Relaxed surfaces of MgHg5S6 (C2)

Miller indices refer to the conventional cell with roughly a = 7.3 Å, b = 4.2 Å, c = 18.6 Å, beta = 92.5°. A slab's termination, or an adsorbate's site, needn't be the most stable one. Unless it was free, the lattice is the bulk crystal's, which may come from another functional.

A (100) slab (15 Hg, 3 Mg and 18 S atoms), relaxed in r2SCAN with the first 16 atoms held:
36
Lattice="4.3156 0 0 0 19.3887 0 0 0 25.0145" pbc="T T F"
S 1.237 18.125 10.645
S 3.308 11.427 10.657
S 3.394 1.521 10.884
S 1.151 8.219 10.873
Hg 2.697 16.426 11.395
Hg 2.704 6.641 11.726
S 4.193 14.83 12.303
Mg 0.538 0.258 12.507
Hg 1.029 9.952 12.507
S 4.193 5.074 12.711
Hg 2.704 13.263 13.288
Hg 2.697 3.479 13.619
S 1.151 11.685 14.142
S 3.394 18.383 14.13
S 1.237 1.779 14.369
S 3.308 8.477 14.358
S 3.238 8.059 7.339
S 3.333 17.958 7.269
Hg 0.615 16.355 7.878
Hg 0.495 6.542 8.227
S 1.964 14.583 8.721
Hg 3.269 9.689 9.036
S 1.918 4.851 9.093
Mg 3.285 18.944 9.392
Hg 0.423 13.077 9.674
Hg 0.453 3.281 10.058
Hg 0.453 16.623 14.956
Hg 0.423 6.827 15.341
Mg 3.285 0.96 15.623
S 1.918 15.054 15.922
Hg 3.269 10.215 15.978
S 1.964 5.322 16.293
Hg 0.495 13.362 16.787
Hg 0.615 3.549 17.136
S 3.333 1.947 17.746
S 3.238 11.845 17.676

A (10-1) slab (20 Hg, 4 Mg and 24 S atoms), relaxed in r2SCAN with the first 18 atoms held:
48
Lattice="4.3156 0 0 0 20.1193 0 0 0 28.6636" pbc="T T F"
Hg 2.697 1.67 11.453
S 1.237 19.936 11.568
Hg 1.029 8.128 12.652
Mg 2.695 18.188 12.652
S 1.237 16.44 13.737
S 3.308 6.103 13.877
Hg 2.697 14.586 13.852
Hg 0.546 4.327 14.132
S 4.193 12.775 14.151
S 2.036 2.516 14.512
Hg 2.704 10.964 14.532
Hg 0.539 0.705 14.811
S 1.151 9.187 14.786
S 3.394 18.97 14.926
Hg 3.187 7.163 16.011
Mg 0.538 17.222 16.011
S 3.394 15.474 17.096
Hg 0.539 13.62 17.211
S 2.889 7.825 7.065
S 1.246 3.998 7.445
Hg 4.299 5.975 7.351
Hg 3.993 2.276 7.861
S 2.967 0.17 8.21
Hg 3.184 8.914 9.124
Mg 0.625 19.354 9.314
S 3.498 17.451 10.353
S 1.074 7.054 10.525
Hg 0.58 15.582 10.53
S 2.016 13.725 10.631
Hg 2.602 5.272 10.794
Hg 0.517 11.934 10.92
S 4.135 3.507 11.103
S 3.321 10.131 11.16
S 1.163 5.159 17.504
S 1.977 11.784 17.561
Hg 2.675 3.357 17.744
Hg 0.445 10.019 17.87
S 4.174 1.566 18.032
S 3.232 8.237 18.139
Hg 2.738 19.828 18.133
S 1.34 17.96 18.31
Mg 2.783 16.056 19.35
Hg 1.027 6.377 19.54
S 0.809 15.121 20.454
Hg 1.835 13.015 20.802
S 3.404 11.293 21.218
Hg 2.141 9.316 21.313
S 0.731 7.465 21.599
